Relaxed surfaces of Ca3Mg7Pt4 (C2/m)

Miller indices refer to the conventional cell with roughly a = 16.4 Å, b = 4.3 Å, c = 10.4 Å, beta = 124.7°. A slab's termination, or an adsorbate's site, needn't be the most stable one. Unless it was free, the lattice is the bulk crystal's, which may come from another functional.

A (001) slab (12 Ca, 28 Mg and 16 Pt atoms), relaxed in r2SCAN:
56
Lattice="4.3086 0 0 0 16.2984 0 0 0 32.0581" pbc="T T F"
Mg 0 13.593 7.522
Mg 0 0.352 8.267
Mg 2.154 8.286 8.36
Ca 2.154 11.391 9.145
Ca 0 3.383 9.171
Mg 2.154 14.873 9.36
Mg 0 6.639 9.459
Pt 2.154 1.199 9.565
Pt 0 9.235 9.564
Pt 0 13.437 10.125
Pt 2.154 5.341 10.318
Mg 0 11.053 11.549
Mg 2.154 2.927 11.594
Ca 0 0.064 11.744
Ca 2.154 8.168 11.784
Mg 2.154 13.399 11.877
Mg 0 5.234 11.971
Pt 2.154 11.013 13.311
Pt 0 2.856 13.372
Pt 0 7.009 14.074
Pt 2.154 15.136 14.052
Mg 2.154 1.481 14.18
Mg 0 9.653 14.152
Ca 0 13.04 14.222
Ca 2.154 4.883 14.261
Mg 2.154 7.901 15.395
Mg 0 16.04 15.401
Mg 2.154 11.113 16.003
Mg 0 2.931 16.055
Mg 0 6.142 16.663
Mg 2.154 14.302 16.657
Ca 2.154 1.004 17.836
Ca 0 9.16 17.798
Mg 2.154 4.391 17.906
Mg 0 12.563 17.878
Pt 2.154 7.035 17.984
Pt 0 15.206 18.006
Pt 0 3.031 18.747
Pt 2.154 11.188 18.686
Mg 2.154 8.81 20.087
Mg 0 0.645 20.181
Ca 0 5.875 20.275
Ca 2.154 13.98 20.315
Mg 2.154 2.99 20.509
Mg 0 11.117 20.464
Pt 0 8.703 21.74
Pt 2.154 0.607 21.933
Pt 2.154 4.809 22.494
Pt 0 12.845 22.493
Mg 2.154 7.404 22.599
Mg 0 15.469 22.698
Ca 0 2.653 22.913
Ca 2.154 10.661 22.887
Mg 0 5.758 23.698
Mg 2.154 13.691 23.791
Mg 2.154 0.45 24.537

A (001) slab (6 Ca, 14 Mg and 8 Pt atoms), relaxed in r2SCAN with the first 13 atoms held:
28
Lattice="4.3086 0 0 -2.1543 8.1492 0 0 0 31.4249" pbc="T T F"
Ca 0 0 11.77
Mg 0 5.255 11.941
Pt 0 2.841 13.33
Pt 0 6.996 14.064
Mg 2.154 1.488 14.173
Ca 2.154 4.879 14.244
Mg 2.154 7.893 15.396
Mg 0 2.947 16.029
Mg 0 6.151 16.662
Ca 2.154 1.015 17.815
Mg 2.154 4.406 17.885
Pt 2.154 7.048 17.994
Pt 0 3.053 18.728
Mg 2.154 5.356 7.558
Mg 0 0.254 8.265
Ca 0 3.251 9.238
Mg 0 6.657 9.379
Pt 2.154 1.107 9.582
Pt 2.154 5.269 10.176
Mg 2.154 2.891 11.595
Mg 0 0.658 20.119
Ca 0 5.865 20.297
Mg 2.154 2.979 20.499
Pt 2.154 0.55 21.768
Pt 2.154 4.754 22.5
Mg 2.154 7.381 22.643
Ca 0 2.552 22.916
Mg 0 5.667 23.704

A (40-1) slab (18 Ca, 42 Mg and 24 Pt atoms), relaxed in r2SCAN:
84
Lattice="8.6173 0 0 2.1543 17.4225 0 0 0 26.9741" pbc="T T F"
Ca 2.176 5.847 7.732
Ca 8.611 0.298 8
Ca 6.472 6.613 8.017
Mg 4.373 14.74 8.321
Mg 8.57 14.756 8.329
Mg 4.403 3.386 8.464
Mg 8.522 3.592 8.526
Mg 8.989 8.473 8.839
Mg 3.973 8.401 8.943
Mg 6.499 12.402 9.125
Pt 2.065 2.124 9.194
Pt 6.477 9.581 9.172
Mg 2.145 12.636 9.2
Pt 6.551 2.043 9.326
Pt 4.26 5.809 9.735
Pt 2.166 15.3 9.702
Pt 8.681 5.941 9.786
Pt 2.166 10.139 9.846
Pt 6.472 15.048 9.879
Mg 8.521 16.939 10.327
Mg 4.424 16.984 10.269
Mg 2.133 4.414 10.54
Mg 6.476 4.477 10.488
Mg 4.565 10.583 10.641
Mg 8.388 10.528 10.674
Ca 4.284 1.823 11.264
Ca 8.656 1.785 11.284
Ca 6.474 7.904 11.641
Ca 4.325 13.926 11.569
Ca 8.602 13.892 11.62
Ca 2.124 7.878 11.759
Mg 4.302 5.268 12.422
Mg 8.616 5.293 12.448
Mg 2.133 11.251 12.38
Mg 2.175 16.14 12.405
Mg 6.45 16.143 12.489
Mg 6.502 11.374 12.689
Pt 2.175 0.41 12.997
Pt 6.451 0.411 12.971
Pt 4.35 9.821 13.165
Pt 8.594 9.88 13.266
Mg 2.153 3.078 13.523
Mg 6.464 3.08 13.451
Pt 2.178 13.701 13.708
Pt 6.421 13.759 13.809
Pt 2.167 5.747 14.003
Pt 6.442 5.748 13.977
Mg 4.269 12.206 14.285
Mg 8.619 0.864 14.526
Mg 4.322 7.437 14.485
Mg 4.316 0.89 14.552
Mg 8.597 7.44 14.569
Mg 8.639 12.329 14.595
Ca 8.648 15.702 15.216
Ca 4.298 15.677 15.333
Ca 2.169 9.688 15.355
Ca 6.447 9.654 15.405
Ca 4.333 4.335 15.71
Ca 8.579 4.372 15.69
Mg 6.206 12.998 16.333
Mg 2.384 13.052 16.3
Mg 6.484 1.743 16.434
Mg 2.141 1.681 16.486
Mg 2.251 6.641 16.647
Mg 6.348 6.596 16.705
Pt 4.299 8.532 17.095
Pt 8.605 13.441 17.129
Pt 8.554 0.216 17.188
Pt 4.357 0.349 17.239
Pt 8.606 8.28 17.272
Pt 2.067 4.114 17.649
Pt 6.552 4.034 17.78
Mg 8.627 10.944 17.775
Mg 4.273 11.178 17.849
Pt 4.295 13.999 17.802
Mg 6.799 15.179 18.031
Mg 10.4 15.107 18.135
Mg 8.712 2.566 18.448
Mg 4.215 2.771 18.51
Mg 2.201 8.824 18.645
Mg 6.399 8.84 18.653
Ca 8.624 5.86 18.974
Ca 4.3 16.967 18.957
Ca 6.441 0.31 19.242

A (20-1) slab (6 Ca, 14 Mg and 8 Pt atoms), relaxed in r2SCAN with the first 10 atoms held:
28
Lattice="4.3086 0 0 2.1543 8.8124 0 0 0 29.4018" pbc="T T F"
Mg 2.154 5.449 12.129
Pt 2.154 2.867 12.922
Mg 4.309 1.179 13.314
Ca 4.309 7.669 13.54
Mg 4.309 4.028 14.014
Mg 2.154 5.656 15.388
Pt 2.154 8.384 15.54
Ca 2.154 2.085 16.068
Pt 4.309 4.598 16.596
Mg 4.309 7.326 16.748
Mg 4.31 3.496 7.437
Pt 4.313 6.288 7.832
Ca 2.156 8.775 8.366
Pt 2.154 2.432 8.702
Mg 2.158 5.173 8.666
Mg 4.31 6.833 10.288
Ca 4.309 3.217 10.636
Mg 2.156 0.911 10.96
Pt 2.157 8.04 11.381
Mg 4.309 0.127 18.14
Ca 2.153 5.353 18.582
Mg 4.308 2.962 18.799
Pt 2.155 1.204 19.372
Mg 4.307 7.468 20.123
Pt 4.306 4.907 20.744
Mg 2.152 3.3 21.023
Ca 4.307 0.857 21.386
Mg 2.152 6.041 21.902

A (112) slab (12 Ca, 28 Mg and 16 Pt atoms), relaxed in r2SCAN:
56
Lattice="8.4292 0 0 3.4962 13.0135 0 0 0 24.6995" pbc="T T F"
Mg 2.208 2.073 7.515
Pt 1.565 4.547 8.016
Mg 8.284 6.518 7.972
Ca 6.661 12.111 7.968
Mg 9.043 9.635 8.21
Mg 9.969 12.886 8.234
Pt 5.8 5.894 8.265
Mg 6.1 8.505 8.272
Mg 3.694 10.681 8.306
Ca 7.369 3.229 8.515
Ca 3.112 7.156 8.51
Pt 0.583 0.274 8.786
Mg 4.004 4.129 8.916
Pt 4.535 1.5 9.005
Pt 8.997 7.909 10.228
Pt 4.534 9.152 10.321
Mg 9.534 5.252 10.424
Ca 2.031 2.204 10.634
Mg 7.1 9.741 10.771
Mg 4.876 11.778 10.883
Mg 7.574 0.823 11.002
Ca 6.23 6.266 11.044
Mg 7.974 12.813 10.992
Mg 5.31 2.857 11.211
Ca 10.359 10.462 11.152
Pt 7.872 3.43 11.613
Pt 3.463 4.725 11.741
Mg 2.873 7.459 11.751
Mg 8.479 8.286 12.948
Pt 7.89 11.02 12.959
Pt 3.48 12.315 13.086
Ca 9.423 5.283 13.547
Mg 6.042 12.888 13.489
Mg 8.711 1.909 13.698
Mg 3.378 2.932 13.707
Ca 5.123 9.479 13.656
Mg 6.477 3.967 13.816
Mg 4.252 6.003 13.928
Ca 5.826 0.527 14.065
Mg 10.247 10.492 14.275
Pt 6.819 6.593 14.379
Pt 2.355 7.836 14.471
Pt 3.321 1.231 15.694
Mg 7.348 11.616 15.783
Pt 7.273 2.457 15.913
Ca 8.24 8.589 16.19
Ca 3.983 12.516 16.185
Mg 7.659 5.063 16.393
Mg 5.252 7.24 16.428
Pt 5.553 9.85 16.434
Mg 1.383 2.858 16.466
Mg 2.309 6.109 16.489
Ca 4.691 3.634 16.732
Mg 3.069 9.227 16.727
Pt 9.787 11.198 16.683
Mg 5.648 0.658 17.184

A (20-3) slab (24 Ca, 56 Mg and 32 Pt atoms), relaxed in r2SCAN:
112
Lattice="4.3086 0 0 0 40.8313 0 0 0 28.622" pbc="T T F"
Mg 0 6.103 7.181
Mg 2.154 27.135 7.726
Ca 0 0.004 7.947
Mg 0 28.986 8.076
Mg 2.154 8.341 8.152
Ca 0 37.148 8.177
Ca 2.154 16.695 8.301
Mg 2.154 3.144 8.495
Pt 2.154 5.775 8.582
Mg 0 23.513 8.617
Pt 0 26.169 8.708
Pt 2.154 39.005 9.122
Mg 2.154 34.434 9.168
Mg 0 13.993 9.31
Pt 0 18.214 9.448
Pt 2.154 29.5 9.446
Pt 0 9.05 9.619
Ca 0 31.729 9.819
Mg 0 5.034 9.906
Ca 2.154 11.2 9.912
Pt 0 2.161 9.994
Mg 0 20.817 9.989
Mg 2.154 25.26 9.955
Pt 2.154 22.524 10.111
Mg 2.154 0.561 10.31
Mg 0 39.107 10.733
Mg 2.154 18.6 10.868
Mg 2.154 36.988 10.981
Ca 0 27.824 11.11
Ca 2.154 7.438 11.195
Mg 0 16.397 11.265
Mg 0 34.864 11.346
Mg 2.154 14.377 11.518
Pt 2.154 33.249 11.547
Ca 2.154 3.56 11.723
Pt 0 12.823 11.697
Ca 0 23.841 11.797
Mg 2.154 30.528 11.943
Mg 0 10.113 12.049
Mg 0 0.981 12.477
Mg 2.154 21.301 12.497
Pt 0 5.49 12.598
Pt 2.154 25.878 12.601
Pt 0 37.188 12.634
Pt 2.154 16.692 12.858
Mg 0 32.532 13.132
Mg 2.154 12.092 13.283
Ca 2.154 39.216 13.332
Ca 0 18.756 13.449
Pt 0 29.786 13.589
Pt 2.154 9.364 13.665
Mg 2.154 28.222 13.811
Mg 0 7.794 13.899
Mg 2.154 5.672 14.183
Mg 0 26.101 14.151
Ca 2.154 35.249 14.203
Mg 0 3.536 14.439
Ca 0 14.79 14.419
Mg 2.154 23.938 14.471
Mg 2.154 1.413 14.723
Mg 0 21.817 14.811
Pt 2.154 20.253 15.033
Pt 0 40.675 14.957
Ca 2.154 31.282 15.174
Ca 0 10.823 15.29
Mg 0 37.947 15.339
Mg 2.154 17.506 15.49
Pt 0 33.347 15.764
Pt 2.154 3.718 16.024
Pt 2.154 12.851 15.988
Pt 0 24.161 16.021
Mg 2.154 8.227 16.145
Mg 0 28.738 16.125
Mg 2.154 39.926 16.573
Mg 0 19.511 16.679
Ca 2.154 26.198 16.825
Ca 0 5.648 16.899
Pt 2.154 37.215 16.925
Pt 0 16.79 17.075
Mg 0 35.662 17.104
Mg 2.154 15.175 17.276
Ca 0 1.77 17.427
Mg 2.154 33.641 17.357
Ca 2.154 22.215 17.512
Mg 0 13.051 17.641
Mg 0 31.439 17.754
Mg 2.154 10.932 17.889
Mg 0 8.647 18.312
Pt 0 27.514 18.511
Pt 2.154 7.046 18.628
Mg 2.154 29.221 18.633
Mg 2.154 4.174 18.716
Mg 0 24.779 18.667
Ca 0 38.839 18.71
Ca 2.154 18.31 18.803
Pt 2.154 0.158 19.003
Pt 0 20.539 19.176
Pt 2.154 31.825 19.174
Mg 2.154 36.045 19.312
Pt 0 11.033 19.5
Mg 0 15.605 19.454
Pt 2.154 23.87 19.914
Pt 0 3.433 20.04
Mg 2.154 26.526 20.005
Mg 0 6.063 20.127
Ca 0 33.344 20.321
Ca 2.154 12.891 20.445
Mg 0 0.867 20.47
Mg 2.154 21.053 20.546
Ca 2.154 9.204 20.675
Mg 0 22.904 20.896
Mg 2.154 3.104 21.441

A (111) slab (18 Ca, 42 Mg and 24 Pt atoms), relaxed in r2SCAN:
84
Lattice="10.9283 0 0 -5.0174 15.7881 0 0 0 25.422" pbc="T T F"
Mg 5.722 2.899 7.764
Mg 7.939 0.737 7.898
Ca 3.332 13.217 7.894
Ca 0.337 5.307 7.958
Mg -0.173 8.609 7.995
Mg 6.496 13.18 8.207
Mg -0.039 1.906 8.306
Mg 3.499 5.245 8.296
Mg 2.822 9.823 8.342
Pt 2.001 7.448 9.022
Pt 5.014 15.34 8.977
Pt 5.887 5.011 9.293
Pt 4.791 11.25 9.44
Pt -2.086 13.04 9.351
Ca 2.603 0.193 9.503
Pt 5.812 0.869 9.473
Pt 1.807 3.344 9.544
Ca 5.493 8.015 9.483
Pt -2.202 8.628 9.673
Mg 8.259 6.072 9.827
Mg 0.317 14.068 9.785
Mg 7.448 10.895 10.075
Mg 4.483 3.03 10.41
Ca 7.742 2.875 10.498
Ca -0.296 10.797 10.467
Mg 2.866 15.359 10.644
Mg -0.112 7.431 10.731
Mg 2.813 12.118 10.924
Mg -0.17 4.233 11.023
Mg 10.576 0.965 11.249
Ca 5.957 13.56 11.243
Ca 2.898 5.707 11.334
Mg 2.577 8.882 11.259
Mg 6.045 5.511 11.852
Mg 5.204 10.366 11.926
Mg -1.879 13.428 11.861
Mg 2.165 2.493 12.053
Pt 0.792 13.089 12.307
Pt 8.715 5.184 12.394
Pt 4.735 7.81 12.518
Pt -3.229 15.706 12.555
Ca 5.096 0.444 12.711
Ca 8.052 8.338 12.711
Pt 8.404 0.969 12.867
Pt 0.44 8.865 12.904
Pt -3.54 11.492 13.028
Pt 4.383 3.587 13.115
Mg 3.01 14.182 13.369
Mg -0.029 6.309 13.496
Mg 7.054 3.248 13.561
Mg -0.869 11.165 13.57
Ca 2.277 10.968 14.088
Ca -0.782 3.116 14.179
Mg 2.598 7.794 14.163
Mg 5.528 15.71 14.173
Mg 5.345 12.442 14.399
Mg 2.362 4.558 14.498
Mg 5.287 9.244 14.691
Mg 2.309 1.317 14.778
Ca -2.567 13.801 14.924
Ca 5.471 5.878 14.955
Mg 0.693 13.646 15.012
Mg 8.656 5.78 15.347
Mg 4.858 2.608 15.637
Mg -3.084 10.603 15.595
Pt 7.377 8.047 15.749
Pt 4.381 0.018 15.949
Ca 7.59 0.694 15.919
Ca -0.317 8.661 15.939
Pt 3.368 13.331 15.878
Pt 0.384 5.426 15.982
Pt 7.261 3.636 16.071
Pt -0.712 11.665 16.129
Pt 0.161 1.335 16.445
Pt 3.174 9.227 16.4
Mg 2.353 6.853 17.08
Mg 1.676 11.43 17.126
Mg 5.215 14.769 17.116
Mg 9.607 3.496 17.215
Mg 5.348 8.066 17.427
Mg 2.254 0.15 17.524
Ca 1.843 3.458 17.528
Ca 4.838 11.368 17.464
Mg -0.547 13.777 17.658

A (10-1) slab (12 Ca, 28 Mg and 16 Pt atoms), relaxed in r2SCAN with the first 22 atoms held:
56
Lattice="8.6173 0 0 0 13.4469 0 0 0 25.3456" pbc="T T F"
Ca 0 9.35 11.471
Ca 4.309 9.35 11.471
Ca 0 0 11.628
Ca 4.309 0 11.628
Mg 2.154 6.723 11.628
Mg 6.463 6.723 11.628
Ca 0 4.097 11.786
Ca 4.309 4.097 11.786
Pt 2.154 11.101 12.673
Pt 6.463 11.101 12.673
Mg 2.154 2.348 13.329
Mg 6.463 2.348 13.329
Pt 2.154 5.095 13.784
Pt 6.463 5.095 13.784
Mg 0 6.677 13.988
Mg 4.309 6.677 13.988
Mg 2.154 8.801 14.148
Mg 6.463 8.801 14.148
Mg 0 10.951 14.271
Mg 4.309 10.951 14.271
Mg 2.154 13.075 14.431
Mg 6.463 13.075 14.431
Pt 0 4.657 7.861
Mg 0 9.727 8.294
Mg 4.309 9.782 8.309
Mg 2.088 0.309 8.68
Mg 6.529 0.309 8.68
Mg 0 2.373 9.028
Pt 0 12.271 9.003
Pt 4.309 12.411 8.975
Mg 4.309 2.127 9.094
Mg 2.217 4.481 9.097
Mg 6.401 4.481 9.097
Mg 0 6.861 9.113
Mg 4.309 6.895 9.222
Pt 2.16 8.444 9.556
Pt 6.457 8.444 9.556
Mg 2.179 11.145 9.953
Mg 6.439 11.145 9.953
Pt 2.162 2.253 10.583
Pt 6.455 2.253 10.583
Pt 0 1.199 14.678
Pt 4.309 1.282 14.823
Mg 0 3.93 14.959
Mg 4.309 3.929 15.007
Pt 0 8.634 15.739
Pt 4.309 8.612 15.745
Ca 1.969 6.333 16.561
Ca 6.649 6.333 16.561
Ca 1.985 2.224 16.721
Ca 6.632 2.224 16.721
Mg 0 12.882 16.692
Mg 4.309 12.975 16.759
Ca 2.176 10.111 17.081
Ca 6.442 10.111 17.081
Pt 0 4.267 17.471

A (40-3) slab (12 Ca, 28 Mg and 16 Pt atoms), relaxed in r2SCAN with the first 21 atoms held:
56
Lattice="4.3086 0 0 2.1543 21.226 0 0 0 27.938" pbc="T T F"
Ca 4.309 9.107 11.588
Mg 2.154 1.864 11.687
Mg 4.309 20.184 12.095
Pt 2.154 15.573 12.295
Pt 4.309 0.442 12.678
Ca 4.309 13.043 12.737
Pt 2.154 4.418 12.797
Pt 2.154 10.514 13.18
Mg 4.309 5.902 13.38
Mg 4.309 2.996 13.788
Ca 4.309 16.979 13.887
Mg 2.154 7.924 14.051
Mg 2.154 19.565 14.373
Mg 4.309 9.979 14.694
Ca 2.154 0.924 14.859
Mg 2.154 14.907 14.958
Mg 2.154 12.001 15.366
Pt 4.309 7.39 15.566
Pt 4.309 13.485 15.949
Ca 2.154 4.86 16.008
Pt 2.154 17.461 16.067
Mg 4.309 2.614 7.541
Mg 4.309 14.333 7.867
Mg 2.154 4.87 8.137
Ca 2.154 17.471 8.288
Mg 4.309 10.242 8.533
Mg 4.309 7.235 8.768
Pt 2.154 2.393 9.029
Pt 2.154 8.682 9.457
Ca 2.154 21.199 9.638
Pt 4.309 12.602 9.773
Pt 4.309 18.672 9.925
Mg 2.154 14.073 10.113
Mg 2.154 11.194 10.506
Ca 4.309 3.88 10.554
Mg 4.309 16.085 10.722
Mg 2.154 6.506 11.037
Mg 2.154 18.129 11.419
Pt 4.309 2.371 16.484
Mg 4.309 18.969 16.616
Mg 4.309 16.023 16.946
Ca 2.154 8.778 17.149
Mg 2.154 21.018 17.292
Mg 4.309 11.42 17.737
Mg 2.154 1.841 18.047
Mg 4.309 6.633 18.184
Ca 2.154 14.125 18.407
Mg 4.309 3.764 18.813
Pt 4.309 20.475 18.791
Pt 2.154 5.246 18.869
Ca 2.154 17.856 19.083
Pt 4.309 9.171 19.236
Pt 4.309 15.808 19.461
Mg 2.154 10.558 19.938
Mg 2.154 7.583 20.136
Ca 4.309 0.271 20.422
